Relaxed crystal structures

NaLuO2 (C2/c), relaxed in r2SCAN:
{"group": "C2/c", "cell": {"a": 9.697, "b": 12.925, "c": 5.913, "beta": 146.49}, "sites": [["Lu", "4e", 0, 0.0567, 0.25], ["Lu", "4e", 0, 0.3172, 0.25], ["Na", "4e", 0, 0.5699, 0.25], ["Na", "4e", 0, 0.8057, 0.25], ["O", "8f", 0.2311, 0.0619, 0.2506], ["O", "8f", 0.2538, 0.3135, 0.298]]}

Na2HfO3 (C2/c), relaxed in r2SCAN:
{"group": "C2/c", "cell": {"a": 5.576, "b": 9.671, "c": 11.051, "beta": 99.93}, "sites": [["Hf", "4e", 0, 0.4181, 0.25], ["Hf", "4e", 0, 0.7505, 0.25], ["Na", "4e", 0, 0.0851, 0.25], ["Na", "4d", 0.25, 0.25, 0.5], ["Na", "8f", 0.2371, 0.0789, 0.9997], ["O", "8f", 0.1501, 0.2708, 0.1451], ["O", "8f", 0.0934, 0.5849, 0.1448], ["O", "8f", 0.1488, 0.8998, 0.1434]]}

NaLuO2 (Fd-3m), relaxed in r2SCAN:
{"group": "Fd-3m", "origin": 2, "cell": {"a": 9.4}, "sites": [["Na", "16c", 0, 0, 0], ["Lu", "16d", 0.5, 0.5, 0.5], ["O", "32e", 0.2623, 0.2623, 0.2623]]}

NaLuO2 (C2/m), relaxed in r2SCAN:
{"group": "C2/m", "cell": {"a": 5.941, "b": 9.663, "c": 5.794, "beta": 113.04}, "sites": [["Lu", "2a", 0, 0, 0], ["Lu", "4h", 0, 0.1736, 0.5], ["Na", "2d", 0, 0.5, 0.5], ["Na", "4g", 0, 0.3424, 0], ["O", "4i", 0.2023, 0, 0.7514], ["O", "8j", 0.2274, 0.1675, 0.2692]]}

NaLuO2 (C2/m), relaxed in r2SCAN:
{"group": "C2/m", "cell": {"a": 5.785, "b": 22.588, "c": 5.925, "beta": 112.5}, "sites": [["Lu", "2a", 0, 0, 0], ["Lu", "4g", 0, 0.4255, 0], ["Lu", "4h", 0, 0.3604, 0.5], ["Lu", "4h", 0, 0.2115, 0.5], ["Na", "2d", 0, 0.5, 0.5], ["Na", "4h", 0, 0.0669, 0.5], ["Na", "4g", 0, 0.1464, 0], ["Na", "4g", 0, 0.2819, 0], ["O", "4i", 0.7498, 0, 0.2025], ["O", "8j", 0.268, 0.0716, 0.2285], ["O", "8j", 0.2698, 0.1423, 0.7296], ["O", "8j", 0.7475, 0.2137, 0.7057]]}

NaLuO2 (C2/m), relaxed in PBEsol:
{"group": "C2/m", "cell": {"a": 5.772, "b": 22.519, "c": 5.927, "beta": 112.61}, "sites": [["Lu", "2a", 0, 0, 0], ["Lu", "4g", 0, 0.4256, 0], ["Lu", "4h", 0, 0.3604, 0.5], ["Lu", "4h", 0, 0.2116, 0.5], ["Na", "2d", 0, 0.5, 0.5], ["Na", "4h", 0, 0.067, 0.5], ["Na", "4g", 0, 0.1464, 0], ["Na", "4g", 0, 0.2819, 0], ["O", "4i", 0.75, 0, 0.201], ["O", "8j", 0.2686, 0.0716, 0.2277], ["O", "8j", 0.2705, 0.1423, 0.729], ["O", "8j", 0.7476, 0.2137, 0.7044]]}
